Relaxed point defects in Ag2Ga3MgNaZnS8 (P2)

Each is one defect in a periodic cell, named by the atoms that it adds and removes. Nearby atoms may have rearranged, and its site needn't be the most stable one. Unless it was free, the lattice is the bulk crystal's, which may come from another functional.

One S vacancy (Ag8Ga12Mg4Na4S31Zn4, charge +2), relaxed in r2SCAN:
63
Lattice="0.0233 0 -11.538 0.0116 -10.5994 -5.769 -11.4209 0 -5.7855" pbc="T T T"
Ga -8.489 -10.577 -20.202
S -7.286 -9.196 -18.779
S -9.983 -6.6 -18.634
Ag -11.339 -10.59 -17.362
Ga -8.517 -7.874 -17.422
Ag -5.67 -10.596 -17.321
Ga -2.875 -7.923 -17.308
Ag -0.339 -10.152 -16.795
S -7.131 -6.55 -16.105
S -10.168 -3.98 -15.958
S -9.655 -9.131 -15.897
S -4.406 -4.03 -15.859
S -4.07 -9.188 -15.845
S -7.177 -1.322 -15.647
Ga -7.91 -10.021 -14.818
Ag 0.014 -8.031 -14.492
Mg -8.53 -5.185 -14.517
Zn -11.39 -2.593 -14.454
Zn -5.671 -2.599 -14.465
Ga -2.872 -10.575 -14.379
Ag -5.823 -8.02 -14.437
Ag -11.381 -7.931 -14.443
Mg -2.943 -5.424 -14.444
S -10.001 -1.189 -13.291
S -4.286 -1.204 -13.272
S -1.599 -9.231 -12.971
S -1.341 -4.185 -12.987
S -6.892 -4.057 -13.045
S -9.912 -6.549 -12.859
S -7.257 -9.313 -12.818
S -4.297 -6.672 -12.775
Ga -8.554 -7.883 -11.578
Na -8.6 -2.562 -11.586
Ga -2.824 -7.985 -11.54
Ga -5.697 -5.269 -11.549
Ga 0.022 -5.312 -11.529
Na -2.928 -2.575 -11.546
S -7.147 -6.589 -10.304
S -1.424 -6.615 -10.286
S -9.703 -9.22 -10.165
S -3.987 -9.225 -10.054
S -10.191 -4.111 -10.051
S -4.492 -4.1 -10.026
S -7.115 -1.274 -9.85
S -1.503 -1.304 -9.796
Ag -5.669 -7.936 -8.687
Mg -8.519 -5.329 -8.653
Ga -2.797 -10.558 -8.578
Mg -2.826 -5.294 -8.646
Zn -5.645 -2.602 -8.608
S -4.301 -1.22 -7.403
S -1.189 -4.052 -7.252
S -1.6 -9.15 -7.172
S -6.998 -3.989 -7.242
S -4.273 -6.557 -7.029
Na -8.759 -2.25 -6.017
Ga 0.004 -5.305 -5.806
Ga -5.702 -5.193 -5.794
Na -2.679 -2.381 -5.678
Ag -5.587 -0.142 -5.563
S -1.45 -6.599 -4.537
S -1.111 -1.07 -3.861
Zn -0.389 -3.017 -3.097

One S vacancy (Ag8Ga12Mg4Na4S31Zn4, charge -2), relaxed in r2SCAN:
63
Lattice="0.0233 0 -11.538 0.0116 -10.5994 -5.769 -11.4209 0 -5.7855" pbc="T T T"
Ag -10.513 -10.359 -22.485
Ag -10.334 -8.403 -20.652
S -7.4 -9.328 -18.758
S -9.955 -6.696 -18.665
Ag -5.694 -10.597 -17.295
Ga -8.533 -8.023 -17.342
S -7.184 -6.566 -16.108
S -10.253 -4.031 -15.962
S -9.807 -9.201 -15.887
S -4.052 -9.156 -15.864
S -4.46 -4.105 -15.84
S -7.212 -1.216 -15.56
Mg -2.804 -5.383 -14.486
Mg -8.56 -5.137 -14.518
Zn -5.707 -2.52 -14.457
Ga -9 -0.053 -14.464
Ga -8.556 -10.461 -14.355
Ga -2.758 -10.475 -14.422
Ag -11.4 -7.893 -14.369
Ag -5.764 -7.946 -14.403
S -4.26 -1.2 -13.247
S -1.501 -9.073 -13.075
S -6.835 -4.074 -13.081
S -1.234 -4.083 -13.069
S -10.002 -1.607 -13.06
S -10.015 -6.305 -12.954
S -7.475 -9.059 -12.928
S -4.208 -6.605 -12.797
Ga -2.812 -8.017 -11.58
Ga -0.001 -5.327 -11.624
Ag -5.887 -10.555 -11.527
Ga -5.675 -5.287 -11.532
Na -2.75 -2.478 -11.518
Ga -9.05 -7.958 -11.422
Na -8.408 -2.737 -11.409
S -7.185 -6.56 -10.377
S -1.443 -6.616 -10.326
S -4.071 -9.199 -10.112
S -4.432 -4.013 -10.066
S -10.255 -4.054 -9.995
S -1.277 -1.043 -9.887
S -7.14 -1.167 -9.773
Ag -5.887 -7.982 -8.702
Mg -8.551 -5.359 -8.721
Mg -2.889 -5.352 -8.688
Ga -2.828 -10.505 -8.636
Zn -0.102 -2.587 -8.642
Zn -5.648 -2.513 -8.648
S -4.285 -1.078 -7.467
S -10.077 -1.039 -7.354
S -6.896 -4.086 -7.323
S -1.385 -4.033 -7.272
S -1.575 -9.238 -7.171
S -4.286 -6.656 -7.058
Na -8.525 -2.545 -5.861
Ag -0.002 -0.037 -5.904
Ga -2.815 -7.966 -5.792
Ga -5.701 -5.296 -5.808
Ga -0.053 -5.192 -5.813
Na -2.92 -2.467 -5.729
S -1.375 -6.652 -4.546
S -1.392 -1.157 -4.066
Zn -0.005 -2.489 -2.809

One S vacancy (Ag8Ga12Mg4Na4S31Zn4, charge +1, atomic moments summing to 0.7 μB), loosely relaxed in r2SCAN:
63
Lattice="0.0233 0 -11.538 0.0116 -10.5994 -5.769 -11.4209 0 -5.7855" pbc="T T T"
Ga -8.502 -10.578 -20.192
S -7.296 -9.202 -18.768
S -9.964 -6.561 -18.647
Ga -8.555 -7.886 -17.401
Ag -11.305 -10.546 -17.338
Ga -2.859 -7.944 -17.303
Ga -11.386 -5.297 -17.321
Ag -0.336 -10.142 -16.792
S -7.154 -6.521 -16.104
S -10.138 -3.933 -16.008
S -9.67 -9.165 -15.923
S -4.044 -9.209 -15.856
S -4.385 -4.017 -15.839
S -7.177 -1.328 -15.627
Ga -7.588 -9.902 -15.1
Ag -11.304 -7.947 -14.455
Mg -8.537 -5.176 -14.527
Zn -11.383 -2.6 -14.488
Ga -2.875 -10.587 -14.384
Ag -5.811 -7.996 -14.414
Ag -0.005 -8.007 -14.44
Mg -2.947 -5.435 -14.431
Zn -5.653 -2.58 -14.441
S -10.028 -1.192 -13.297
S -4.338 -1.137 -13.221
S -6.862 -4.084 -13.058
S -1.607 -9.251 -12.962
S -1.357 -4.177 -12.982
S -7.331 -9.351 -12.793
S -4.286 -6.689 -12.759
S -9.894 -6.541 -12.838
Na -8.623 -2.622 -11.659
Ga -8.528 -7.923 -11.565
Na -2.967 -2.572 -11.557
Ga -2.811 -7.993 -11.524
Ga -5.691 -5.289 -11.532
Ag -5.83 -0.07 -11.407
S -7.161 -6.565 -10.281
S -1.394 -6.618 -10.282
S -9.728 -9.193 -10.11
S -10.221 -4.097 -10.056
S -3.996 -9.216 -10.042
S -4.456 -4.14 -10.017
S -7.269 -1.502 -9.776
S -1.508 -1.313 -9.815
Ag -5.692 -7.932 -8.676
Ga -2.816 -10.551 -8.559
Mg -8.504 -5.263 -8.648
Mg -2.812 -5.338 -8.634
Zn -5.636 -2.625 -8.638
S -4.32 -1.217 -7.414
S -1.177 -4.068 -7.27
S -1.579 -9.138 -7.19
S -6.958 -3.991 -7.213
S -4.27 -6.571 -7.003
Na -8.677 -2.097 -6.142
Ga 0.007 -5.318 -5.805
Ga -5.701 -5.195 -5.76
Na -2.684 -2.39 -5.718
Ag -5.639 -0.078 -5.589
S -1.452 -6.598 -4.527
S -1.166 -1.082 -3.879
Zn -0.419 -3.01 -3.103

One S vacancy (Ag8Ga12Mg4Na4S31Zn4, charge -1, atomic moments summing to 0.7 μB), relaxed in r2SCAN:
63
Lattice="0.0233 0 -11.538 0.0116 -10.5994 -5.769 -11.4209 0 -5.7855" pbc="T T T"
Ag -10.404 -8.341 -20.684
Ga -8.846 -10.582 -20.224
S -7.39 -9.292 -18.783
S -9.964 -6.68 -18.672
Ga -8.553 -8.008 -17.352
S -7.172 -6.599 -16.115
S -9.802 -9.195 -15.885
S -4.056 -9.182 -15.872
S -10.227 -4.091 -15.902
S -4.477 -4.087 -15.831
S -7.215 -1.167 -15.615
Mg -2.814 -5.361 -14.458
Mg -8.567 -5.274 -14.478
Zn -5.75 -2.529 -14.461
Ga -8.569 -10.485 -14.364
Ga -2.733 -10.473 -14.44
Ag -5.734 -7.937 -14.413
S -4.301 -1.206 -13.262
S -1.508 -9.057 -13.083
S -6.901 -4.087 -13.079
S -10.029 -1.425 -13.128
S -1.235 -4.065 -13.038
S -7.447 -9.087 -12.939
S -10.019 -6.44 -12.861
S -4.234 -6.605 -12.788
Ag -5.803 -10.565 -11.572
Ag -0.035 -10.591 -11.618
Ga -2.817 -8.009 -11.578
Ga -0.007 -5.322 -11.605
Ga -5.726 -5.306 -11.544
Na -8.466 -2.639 -11.474
Na -2.781 -2.443 -11.503
Ag -5.714 -0.017 -11.532
Ga -8.951 -8.053 -11.439
Ag -10.577 -10.28 -10.988
S -7.23 -6.611 -10.35
S -1.445 -6.619 -10.318
S -4.07 -9.207 -10.12
S -4.478 -4.044 -10.081
S -10.239 -4.024 -10.009
S -1.215 -1.015 -9.912
S -7.147 -1.166 -9.783
Ag -5.811 -7.961 -8.689
Mg -8.55 -5.314 -8.705
Mg -2.884 -5.337 -8.691
Zn -0.063 -2.59 -8.662
Zn -5.661 -2.521 -8.662
Ga -2.844 -10.52 -8.633
Ag -0.014 -7.925 -8.597
S -4.242 -1.118 -7.509
S -6.896 -4.073 -7.306
S -1.323 -4.047 -7.274
S -10.075 -1.044 -7.343
S -1.587 -9.263 -7.156
S -4.257 -6.637 -7.038
Ga -2.811 -7.976 -5.777
Ga -5.7 -5.292 -5.8
Ga -0.043 -5.215 -5.773
Na -8.56 -2.583 -5.835
Na -2.894 -2.489 -5.745
S -1.362 -6.666 -4.507
S -1.403 -1.17 -4.055
Zn -0.012 -2.49 -2.796

One Ag vacancy (Ag7Ga12Mg4Na4S32Zn4, charge -1), relaxed in r2SCAN:
63
Lattice="0.0233 0 -11.538 0.0116 -10.5994 -5.769 -11.4209 0 -5.7855" pbc="T T T"
Ag -11.32 -10.521 -22.984
Ga -8.574 -10.49 -20.243
S -7.309 -9.205 -18.749
S -9.994 -6.667 -18.603
Ga -11.371 -5.312 -17.355
Ga -8.572 -7.948 -17.347
S -7.146 -6.587 -16.09
S -9.772 -9.202 -15.888
S -4.051 -9.2 -15.888
S -10.189 -4.08 -15.837
S -4.451 -4.089 -15.806
S -7.128 -1.199 -15.621
Ga -8.555 -10.545 -14.435
Ga -2.787 -10.488 -14.391
Ag -11.4 -7.92 -14.433
Ag -5.664 -7.909 -14.437
Mg -2.773 -5.369 -14.444
Mg -8.547 -5.303 -14.443
Zn -11.398 -2.552 -14.438
Zn -5.687 -2.554 -14.446
S -9.987 -1.181 -13.259
S -4.27 -1.204 -13.249
S -1.548 -9.049 -13.093
S -6.904 -4.061 -13.056
S -7.321 -9.187 -13.003
S -1.181 -4.071 -13.041
S -9.927 -6.586 -12.792
S -4.227 -6.578 -12.771
Ag -0.051 -10.518 -11.614
Ga -2.805 -8.003 -11.573
Na -8.566 -2.565 -11.565
Ga -8.567 -8.004 -11.526
Ga -5.688 -5.256 -11.548
Na -2.823 -2.562 -11.548
Ag -5.699 -0.017 -11.533
S -7.144 -6.583 -10.326
S -1.447 -6.589 -10.302
S -4.059 -9.183 -10.1
S -10.196 -4.069 -10.056
S -9.828 -9.046 -10.007
S -4.471 -4.057 -10.044
S -7.128 -1.222 -9.844
S -1.406 -1.197 -9.834
Ga -2.834 -10.544 -8.66
Mg -8.603 -5.371 -8.659
Mg -2.828 -5.302 -8.66
Zn -11.412 -2.551 -8.67
Ag -5.716 -7.914 -8.646
Zn -5.688 -2.551 -8.649
S -10.025 -1.166 -7.462
S -4.267 -1.179 -7.473
S -6.927 -4.089 -7.296
S -1.19 -4.08 -7.262
S -1.609 -9.207 -7.21
S -4.228 -6.583 -7.012
Ga -2.808 -7.949 -5.754
Ga -5.7 -5.263 -5.781
Na -8.571 -2.569 -5.799
Na -2.845 -2.569 -5.776
Ag -5.709 -0.013 -5.765
Ga -0.008 -5.309 -5.741
S -1.385 -6.667 -4.498
S -1.398 -1.181 -4.095

One Mg vacancy (Ag8Ga12Mg3Na4S32Zn4, charge -2), relaxed in r2SCAN:
63
Lattice="0.0233 0 -11.538 0.0116 -10.5994 -5.769 -11.4209 0 -5.7855" pbc="T T T"
Ga -8.539 -10.551 -20.208
Ag -11.307 -7.842 -20.16
S -7.33 -9.19 -18.762
S -9.908 -6.499 -18.553
Ga -8.581 -7.886 -17.362
Ag -5.728 -10.591 -17.294
Ga -2.822 -7.965 -17.315
Ga -11.37 -5.303 -17.326
S -7.127 -6.575 -16.07
S -9.748 -9.183 -15.892
S -4.05 -9.201 -15.871
S -10.194 -4.063 -15.803
S -4.4 -4.078 -15.761
S -7.149 -1.25 -15.653
Ga -8.551 -10.554 -14.438
Ga -2.817 -10.537 -14.422
Ag -11.386 -7.927 -14.434
Ag -5.711 -7.93 -14.421
Mg -8.542 -5.302 -14.441
Mg -2.759 -5.328 -14.409
Zn -5.686 -2.563 -14.448
S -9.957 -1.239 -13.223
S -4.308 -1.167 -13.247
S -6.891 -4.066 -13.072
S -7.346 -9.195 -12.984
S -1.581 -9.177 -12.997
S -1.198 -4.056 -13.001
S -9.956 -6.565 -12.804
S -4.206 -6.597 -12.807
Ag -11.364 -10.596 -11.556
Na -2.839 -2.525 -11.559
Ga -2.833 -7.974 -11.55
Ga -8.504 -7.885 -11.519
Ga -5.715 -5.306 -11.548
Na -8.55 -2.666 -11.462
Ag -11.392 -0.012 -11.545
S -1.454 -6.605 -10.292
S -7.167 -6.514 -10.323
S -9.761 -9.179 -10.116
S -4.088 -9.171 -10.099
S -10.271 -4.101 -10.085
S -4.469 -4.053 -10.094
S -7.097 -1.216 -9.819
S -1.38 -1.18 -9.847
Zn -11.403 -2.623 -8.752
Ga -2.863 -10.535 -8.667
Ag -5.781 -7.845 -8.694
Mg -2.902 -5.329 -8.695
Zn -5.718 -2.626 -8.583
Zn 0.012 -2.562 -8.641
S -10.032 -1.208 -7.52
S -4.272 -1.182 -7.475
S -6.844 -4.112 -7.254
S -1.268 -4.081 -7.334
S -1.621 -9.208 -7.219
S -4.237 -6.605 -7.005
Na -8.57 -2.668 -5.891
Ga -5.675 -5.204 -5.762
Ga -0.018 -5.2 -5.786
Na -2.849 -2.571 -5.782
Ag -5.727 -0.014 -5.765
S -1.445 -6.612 -4.552
S -1.436 -1.189 -4.076

One Zn vacancy (Ag8Ga12Mg4Na4S32Zn3, charge -2), relaxed in r2SCAN:
63
Lattice="0.0233 0 -11.538 0.0116 -10.5994 -5.769 -11.4209 0 -5.7855" pbc="T T T"
Ga -8.555 -10.548 -20.207
S -7.308 -9.193 -18.776
S -9.926 -6.575 -18.539
Ga -8.546 -7.96 -17.328
Ga -2.818 -7.959 -17.305
S -7.131 -6.564 -16.088
S -9.712 -9.219 -15.896
S -4.057 -9.187 -15.855
S -10.19 -4.092 -15.806
S -4.453 -4.039 -15.815
S -7.175 -1.247 -15.653
Ga -2.814 -10.546 -14.422
Ag -5.665 -7.872 -14.435
Ag 0.023 -7.885 -14.411
Mg -8.543 -5.302 -14.436
Mg -2.725 -5.227 -14.406
Zn -11.401 -2.557 -14.44
Zn -5.711 -2.55 -14.44
Ga -8.537 -10.58 -14.346
S -4.341 -1.163 -13.264
S -10.031 -1.151 -13.231
S -7.26 -9.159 -12.979
S -1.612 -9.179 -12.971
S -1.121 -4.087 -13.032
S -6.942 -4.031 -13.025
S -9.933 -6.647 -12.851
S -4.217 -6.527 -12.798
Na -2.742 -2.511 -11.668
Ga -8.521 -7.949 -11.557
Ga -11.331 -5.275 -11.565
Ga -2.862 -7.946 -11.543
Ga -0.048 -5.264 -11.533
Ga -5.685 -5.222 -11.549
Na -8.644 -2.518 -11.462
Ag -5.7 -0.008 -11.528
S -1.445 -6.646 -10.253
S -7.153 -6.536 -10.308
S -9.773 -9.166 -10.116
S -4.13 -9.147 -10.12
S -10.244 -4.102 -10.074
S -4.433 -4.019 -10.078
S -1.372 -1.166 -9.862
S -7.073 -1.185 -9.828
Ga -2.867 -10.573 -8.743
Mg -2.833 -5.299 -8.67
Mg -8.642 -5.242 -8.699
Zn -5.676 -2.551 -8.656
Ag 0.01 -8.066 -8.647
Ag -5.725 -7.871 -8.642
S -10.047 -1.23 -7.647
S -4.234 -1.23 -7.445
S -6.921 -4.052 -7.286
S -1.183 -4.099 -7.294
S -1.683 -9.225 -7.197
S -4.245 -6.557 -7.011
Na -8.699 -2.532 -5.874
Ag -11.304 -0.088 -5.877
Ga -5.699 -5.222 -5.776
Ag -5.712 -0.039 -5.763
Na -2.715 -2.527 -5.722
Ag -0.101 -0.081 -5.637
S -1.451 -6.584 -4.558
S -1.399 -1.24 -3.912

One Zn vacancy (Ag8Ga12Mg4Na4S32Zn3, charge -1, atomic moments summing to 0.7 μB), relaxed in r2SCAN:
63
Lattice="0.0233 0 -11.538 0.0116 -10.5994 -5.769 -11.4209 0 -5.7855" pbc="T T T"
Ga -8.551 -10.576 -20.211
S -7.294 -9.215 -18.792
S -9.924 -6.573 -18.565
Ga -8.508 -7.926 -17.372
Ga -2.854 -7.922 -17.258
S -7.108 -6.571 -16.088
S -9.748 -9.138 -15.948
S -4.074 -9.213 -15.844
S -10.196 -4.081 -15.831
S -4.416 -4.024 -15.832
S -7.211 -1.297 -15.685
Ga -8.618 -10.515 -14.475
Mg -8.534 -5.284 -14.46
Zn -5.695 -2.552 -14.476
Ga -2.819 -10.575 -14.424
Ag -5.722 -7.947 -14.399
Ag 0.029 -7.896 -14.416
Mg -2.759 -5.265 -14.379
S -4.288 -1.175 -13.289
S -10.019 -1.182 -13.228
S -7.338 -9.261 -12.977
S -1.609 -9.193 -12.984
S -1.155 -4.085 -13.034
S -6.907 -4.043 -13.045
S -9.915 -6.622 -12.842
S -4.242 -6.588 -12.792
Ga -8.536 -7.967 -11.563
Ga -0.05 -5.259 -11.551
Na -2.792 -2.565 -11.616
Ga -2.848 -7.962 -11.538
Ga -11.327 -5.267 -11.546
Ga -5.688 -5.249 -11.549
Na -8.601 -2.565 -11.49
Ag -5.7 -0.037 -11.537
S -7.133 -6.597 -10.313
S -1.464 -6.62 -10.264
S -9.781 -9.192 -10.116
S -4.053 -9.248 -10.121
S -10.218 -4.099 -10.063
S -4.476 -4.041 -10.052
S -1.376 -1.188 -9.868
S -7.111 -1.189 -9.805
Ag 0.012 -7.96 -8.653
Ag -5.669 -7.941 -8.68
Mg -8.611 -5.276 -8.723
Zn 0.015 -2.577 -8.652
Ga -2.779 -10.505 -8.617
Mg -2.843 -5.28 -8.643
Zn -5.692 -2.553 -8.614
S -10.301 -1.12 -7.805
S -4.188 -1.285 -7.411
S -1.185 -4.083 -7.26
S -6.966 -4.027 -7.261
S -1.641 -9.137 -7.144
S -4.269 -6.564 -7.009
Na -8.836 -2.467 -5.971
Ga -5.701 -5.201 -5.777
Ag -5.707 -0.099 -5.765
Ag -11.33 -0.024 -5.842
Ag -0.082 -0.007 -5.714
Na -2.58 -2.461 -5.596
S -1.454 -6.576 -4.532
S -1.125 -1.108 -3.76

One Ga vacancy (Ag8Ga11Mg4Na4S32Zn4, charge -3), relaxed in r2SCAN:
63
Lattice="0.0233 0 -11.538 0.0116 -10.5994 -5.769 -11.4209 0 -5.7855" pbc="T T T"
Ag -11.353 -8.108 -20.287
Ga -8.639 -10.502 -20.241
S -7.301 -9.222 -18.731
S -9.931 -6.584 -18.577
Ga -8.536 -7.97 -17.324
Ga -11.372 -5.277 -17.327
S -7.145 -6.584 -16.066
S -9.772 -9.211 -15.912
S -4.043 -9.188 -15.877
S -10.18 -4.063 -15.826
S -4.464 -4.072 -15.825
S -7.112 -1.196 -15.593
Ga -2.831 -10.553 -14.43
Ga -8.438 -10.51 -14.405
Ag -11.285 -7.824 -14.365
Mg -2.824 -5.32 -14.434
Zn -5.716 -2.553 -14.42
Ag -5.724 -8.078 -14.347
Mg -8.596 -5.375 -14.333
S -9.975 -1.285 -13.224
S -4.264 -1.189 -13.246
S -6.855 -4.087 -13.061
S -1.614 -9.195 -12.981
S -7.488 -9.101 -13.016
S -1.188 -4.074 -13.036
S -4.212 -6.566 -12.784
S -9.935 -6.561 -12.717
Ga -11.378 -5.28 -11.655
Ag -5.918 -10.454 -11.624
Na -8.554 -2.686 -11.562
Na -2.789 -2.522 -11.567
Ag -11.386 -0.028 -11.566
Ga -2.858 -7.96 -11.55
Ag -5.713 -0.024 -11.509
Ag -11.186 -10.446 -11.443
Ga -5.721 -5.287 -11.446
S -7.162 -6.58 -10.391
S -1.419 -6.614 -10.299
S -4.086 -9.191 -10.104
S -9.591 -9.076 -10.094
S -4.388 -4.021 -10.055
S -10.241 -4.083 -10.044
S -7.134 -1.303 -9.887
S -1.369 -1.151 -9.869
Mg -8.504 -5.388 -8.782
Ga -2.842 -10.513 -8.658
Ag -5.817 -7.822 -8.723
Mg -2.836 -5.321 -8.664
Zn -11.385 -2.552 -8.677
Zn -5.663 -2.567 -8.67
Zn -0.014 -2.56 -8.654
S -10.006 -1.172 -7.512
S -4.318 -1.148 -7.458
S -6.916 -4.073 -7.289
S -1.283 -4.02 -7.274
S -1.593 -9.19 -7.219
S -4.254 -6.604 -7.024
Ga -2.821 -7.959 -5.775
Ga -5.726 -5.276 -5.776
Na -8.562 -2.522 -5.802
Na -2.894 -2.521 -5.771
S -1.46 -6.572 -4.543
S -1.427 -1.2 -4.073

One Ga vacancy (Ag8Ga11Mg4Na4S32Zn4, charge -2, atomic moments summing to 0.7 μB), relaxed in r2SCAN:
63
Lattice="0.0233 0 -11.538 0.0116 -10.5994 -5.769 -11.4209 0 -5.7855" pbc="T T T"
Ag -11.308 -8.108 -20.279
Ga -8.632 -10.516 -20.215
S -7.306 -9.217 -18.741
S -9.936 -6.593 -18.575
Ga -8.535 -7.97 -17.323
Ga -11.382 -5.271 -17.329
S -7.156 -6.568 -16.07
S -9.758 -9.198 -15.88
S -4.067 -9.167 -15.871
S -4.459 -4.061 -15.829
S -10.192 -4.044 -15.835
S -7.118 -1.189 -15.597
Ga -8.471 -10.554 -14.435
Ga -2.828 -10.5 -14.43
Ag -5.789 -8.028 -14.384
Ag -11.318 -7.812 -14.368
Mg -2.823 -5.319 -14.438
Zn -5.705 -2.554 -14.423
Mg -8.609 -5.335 -14.349
S -9.975 -1.283 -13.21
S -4.265 -1.19 -13.244
S -6.854 -4.084 -13.074
S -7.371 -9.25 -12.996
S -1.602 -9.179 -12.973
S -1.196 -4.067 -13.034
S -4.228 -6.574 -12.793
S -9.923 -6.566 -12.745
Ag -5.8 -10.537 -11.577
Ga -11.363 -5.293 -11.645
Na -8.556 -2.709 -11.57
Ag -11.375 -0.021 -11.556
Ag -11.24 -10.436 -11.467
Ga -2.861 -7.947 -11.549
Ga -5.731 -5.289 -11.457
Na -2.788 -2.513 -11.547
Ag -5.706 -0.026 -11.518
S -7.172 -6.583 -10.393
S -1.427 -6.606 -10.3
S -4.079 -9.186 -10.092
S -9.606 -9.131 -10.118
S -4.406 -4.021 -10.055
S -10.236 -4.089 -10.035
S -7.138 -1.303 -9.907
S -1.367 -1.121 -9.843
Mg -8.498 -5.382 -8.774
Ga -2.837 -10.521 -8.653
Ag -5.819 -7.803 -8.722
Mg -2.836 -5.306 -8.661
Zn -11.398 -2.561 -8.677
Zn -5.683 -2.582 -8.683
Zn -0.015 -2.562 -8.64
S -10.015 -1.172 -7.5
S -4.333 -1.125 -7.484
S -6.917 -4.067 -7.285
S -1.27 -4.024 -7.26
S -1.6 -9.189 -7.211
S -4.256 -6.6 -7.03
Ga -2.83 -7.946 -5.772
Ga -5.716 -5.266 -5.778
Na -8.564 -2.53 -5.801
Na -2.891 -2.509 -5.778
S -1.443 -6.588 -4.539
S -1.42 -1.192 -4.075

One interstitial S atom (Ag8Ga12Mg4Na4S33Zn4, charge -2), loosely relaxed in r2SCAN:
65
Lattice="0.0233 0 -11.538 0.0116 -10.5994 -5.769 -11.4209 0 -5.7855" pbc="T T T"
Ga -8.578 -10.506 -20.239
S -7.349 -9.107 -18.844
S -9.991 -6.595 -18.558
Ag -5.704 -10.571 -17.476
Ga -8.527 -7.909 -17.341
Ga -2.357 -8.614 -16.846
S -7.13 -6.492 -16.183
S -1.225 -10.313 -15.875
S -4.301 -9.212 -15.858
S -9.778 -9.138 -15.92
S -1.404 -6.704 -15.875
S -10.184 -4.079 -15.867
S -4.438 -3.952 -15.892
S -7.158 -1.213 -15.584
Ga -8.5 -10.544 -14.588
Ag -11.349 -7.753 -14.506
Ag -5.731 -7.746 -14.454
Mg -8.571 -5.346 -14.51
Mg -2.872 -5.241 -14.477
Zn -5.673 -2.563 -14.459
Zn -11.389 -2.766 -14.306
Ag -0.003 -8.142 -14.209
S -4.229 -1.225 -13.276
S -10.131 -1.098 -13.342
S -7.011 -4.037 -13.16
S -7.281 -9.208 -13.123
S -1.234 -3.994 -13.046
S -1.864 -9.238 -12.855
S -9.844 -6.637 -12.768
S -4.269 -6.493 -12.807
Ag -11.113 -10.351 -12.08
Na -8.763 -2.61 -11.68
Ga -8.401 -7.985 -11.613
Ga -5.782 -5.169 -11.624
Ga -0.054 -5.245 -11.557
Ag -0.048 -10.493 -11.55
Ga -2.948 -7.888 -11.464
Na -2.427 -2.043 -11.531
Ag -5.814 -10.493 -11.411
Ga -11.293 -5.495 -11.324
S -7.076 -6.601 -10.347
S -1.537 -6.453 -10.273
S -4.588 -3.888 -10.288
S -9.682 -9.117 -10.186
S -7.199 -1.216 -10.09
S -4.192 -9.132 -10.042
S -10.093 -4.166 -9.945
S -2.15 -2.452 -8.986
Zn -5.81 -2.546 -8.803
Ga -2.871 -10.537 -8.744
Mg -2.846 -4.84 -8.665
Ga -3.029 -0.133 -8.684
Mg -8.481 -5.417 -8.632
Ag -5.593 -7.692 -8.457
S -9.886 -1.294 -7.652
S -1.691 -9.032 -7.456
S -4.657 -1.118 -7.424
S -6.975 -4.026 -7.333
S -4.082 -6.348 -7.056
S -0.962 -4.284 -6.973
Na -2.794 -2.496 -6.1
Ga -5.599 -5.189 -5.928
Na -8.564 -2.555 -5.791
S -1.452 -1.247 -4.155
Zn -0.017 -2.608 -2.968

One interstitial S atom (Ag8Ga12Mg4Na4S33Zn4, charge -1, atomic moments summing to 0.7 μB), loosely relaxed in r2SCAN:
65
Lattice="0.0233 0 -11.538 0.0116 -10.5994 -5.769 -11.4209 0 -5.7855" pbc="T T T"
Ga -8.562 -10.516 -20.216
Ag -11.348 -8.055 -20.063
S -7.335 -9.096 -18.853
S -9.968 -6.565 -18.561
Ag -5.705 -10.537 -17.453
Ga -8.519 -7.903 -17.349
Ga -2.383 -8.702 -16.881
S -7.135 -6.49 -16.171
S -1.255 -10.542 -16.031
S -9.758 -9.152 -15.937
S -1.414 -6.774 -15.942
S -10.18 -4.053 -15.875
S -4.443 -3.985 -15.872
S -4.285 -9.217 -15.786
S -7.168 -1.24 -15.562
Ga -8.494 -10.539 -14.578
Ag -11.308 -7.77 -14.529
Mg -8.547 -5.303 -14.503
Mg -2.865 -5.299 -14.495
Ag -5.763 -7.728 -14.437
Zn -5.657 -2.57 -14.443
Zn -11.31 -2.738 -14.297
S -4.246 -1.192 -13.27
S -10.098 -1.094 -13.292
S -7.304 -9.187 -13.095
S -6.974 -4.033 -13.112
S -1.234 -4.023 -13.07
S -1.76 -9.203 -12.916
S -9.863 -6.606 -12.786
S -4.259 -6.508 -12.793
Ag -11.106 -10.167 -12.167
Ga -8.436 -7.956 -11.597
Ga -5.75 -5.18 -11.587
Ga -0.041 -5.237 -11.565
Na -8.71 -2.591 -11.633
Ag -0.045 -10.525 -11.511
Ga -2.915 -7.903 -11.497
Na -2.595 -2.249 -11.524
Ag -5.887 -10.491 -11.394
Ga -11.36 -5.489 -11.393
S -7.092 -6.588 -10.328
S -1.509 -6.482 -10.291
S -9.712 -9.147 -10.186
S -4.539 -3.904 -10.219
S -4.158 -9.157 -10.095
S -10.164 -4.157 -10.005
S -7.153 -1.2 -10.048
S -2.058 -2.229 -8.939
Ga -2.873 -10.55 -8.75
Zn -5.787 -2.528 -8.751
Mg -8.514 -5.359 -8.66
Mg -2.882 -4.991 -8.66
Ag -5.57 -7.718 -8.521
Ga -3.053 -0.016 -8.548
S -9.917 -1.257 -7.654
S -1.724 -8.983 -7.491
S -6.976 -4.015 -7.333
S -4.634 -1.123 -7.349
S -1.042 -4.273 -7.078
S -4.122 -6.406 -7.023
Na -2.827 -2.537 -6.018
Ga -5.621 -5.196 -5.919
Na -8.567 -2.521 -5.815
S -1.461 -1.251 -4.154
Zn -0.025 -2.6 -2.966
